Relaxed structures from a DFT study of the aqueous oxidation of the Si-Si bond of SiH-Si under the dimer of a nine-atom cage cut from Si(100) and capped with H (a cluster model of silicon) by peracetic acid; 3 further explicit waters, one-step oxidation

They can include metastable forms and fragments. Learned potentials proposed many of the starting structures.

The reactants' complex (2 C, 24 H, 6 O and 9 Si atoms, singlet), relaxed in B3LYP-D4 in a continuum of water:
41
pbc="F F F"
Si 0.462 1.23 -0.604
Si -1.665 1.386 -1.587
Si -2.94 -0.499 -0.99
Si -1.816 -2.505 -1.494
Si 0.32 -2.467 -0.517
Si 1.311 -0.68 -1.683
Si 0.285 -0.692 -3.826
Si -1.076 1.228 -3.854
Si -1.22 -2.5 -3.765
O 1 -0.087 4.062
O 1.849 -0.71 3.095
C 2.702 0.152 2.504
C 3.638 -0.581 1.593
O 2.707 1.348 2.716
O 0.598 3.098 3.393
O -1.35 -0.35 2.969
O -1.886 2.275 2.601
H 0.417 1.045 0.866
H 1.259 2.451 -0.906
H -2.397 2.636 -1.235
H -3.241 -0.453 0.468
H -4.239 -0.467 -1.719
H -2.642 -3.678 -1.091
H 1.02 -3.759 -0.757
H 0.286 -2.215 0.949
H 2.796 -0.741 -1.735
H 1.256 -0.756 -4.952
H -2.242 1.073 -4.764
H -0.314 2.439 -4.27
H -0.555 -3.785 -4.122
H -2.373 -2.299 -4.685
H 0.087 -0.204 3.629
H 3.247 -1.566 1.311
H 4.593 -0.715 2.127
H 3.822 0.034 0.702
H -0.988 2.629 2.821
H 0.929 3.913 2.985
H -1.609 0.582 2.738
H -1.258 -0.811 2.121
H -2.063 2.572 1.696
H 1.29 2.426 3.21

The products' complex (2 C, 24 H, 6 O and 9 Si atoms, singlet), relaxed in B3LYP-D4 in a continuum of water:
41
pbc="F F F"
Si 3.052 2.516 1.043
Si 3.747 0.447 1.919
Si 2.31 -0.214 3.658
Si 0.049 -0.221 3.006
Si -0.453 1.847 2.02
Si 0.951 1.964 0.136
Si 1.263 -0.224 -0.718
Si 3.387 -0.922 0.048
Si -0.366 -1.858 1.366
O 0.103 -1.277 -0.126
O -2.408 0.97 -1.165
C -3.3 0.021 -0.964
C -4.044 0.149 0.334
O -3.489 -0.893 -1.767
O -0.383 -1.3 -4.485
O -1.225 1.079 -3.478
O -1.294 -2.573 -2.254
H 2.948 3.588 2.069
H 4.012 2.962 -0.005
H 5.157 0.445 2.399
H 2.694 -1.575 4.127
H 2.466 0.723 4.805
H -0.801 -0.514 4.195
H -1.891 1.938 1.667
H -0.129 2.961 2.953
H 0.463 2.931 -0.884
H 1.154 -0.274 -2.195
H 4.413 -0.631 -0.992
H 3.406 -2.379 0.351
H 0.379 -3.115 1.635
H -1.81 -2.176 1.267
H -0.731 -2.222 -1.535
H -3.347 -0.058 1.161
H -4.409 1.177 0.465
H -4.875 -0.565 0.371
H -0.897 0.233 -3.881
H -0.921 -1.597 -5.234
H -1.949 0.904 -2.07
H -0.435 1.63 -3.362
H -2.117 -2.047 -2.164
H -0.682 -1.85 -3.716

A reactant or product on its own (14 H, 1 O and 9 Si atoms, singlet), relaxed in B3LYP-D4 in a continuum of water:
24
pbc="F F F"
O -1.936 1.37 -0.929
Si -0.723 2.027 -1.85
Si 1.065 0.499 -1.904
Si 2.365 0.65 0.051
Si 1.182 0.011 1.979
Si -0.817 1.227 2.175
Si -2.128 0.383 0.399
Si -1.253 -1.775 -0.057
Si -0.008 -1.585 -2.043
Si 0.329 -2.152 1.643
H -0.335 3.341 -1.271
H -1.275 2.256 -3.209
H 1.927 0.773 -3.089
H 3.557 -0.232 -0.091
H 2.853 2.05 0.196
H 2.065 0.126 3.174
H -0.639 2.701 2.079
H -1.462 0.903 3.478
H -3.58 0.356 0.707
H -2.294 -2.836 -0.146
H 0.957 -2.711 -2.172
H -0.901 -1.596 -3.235
H 1.368 -3.133 1.227
H -0.317 -2.652 2.889
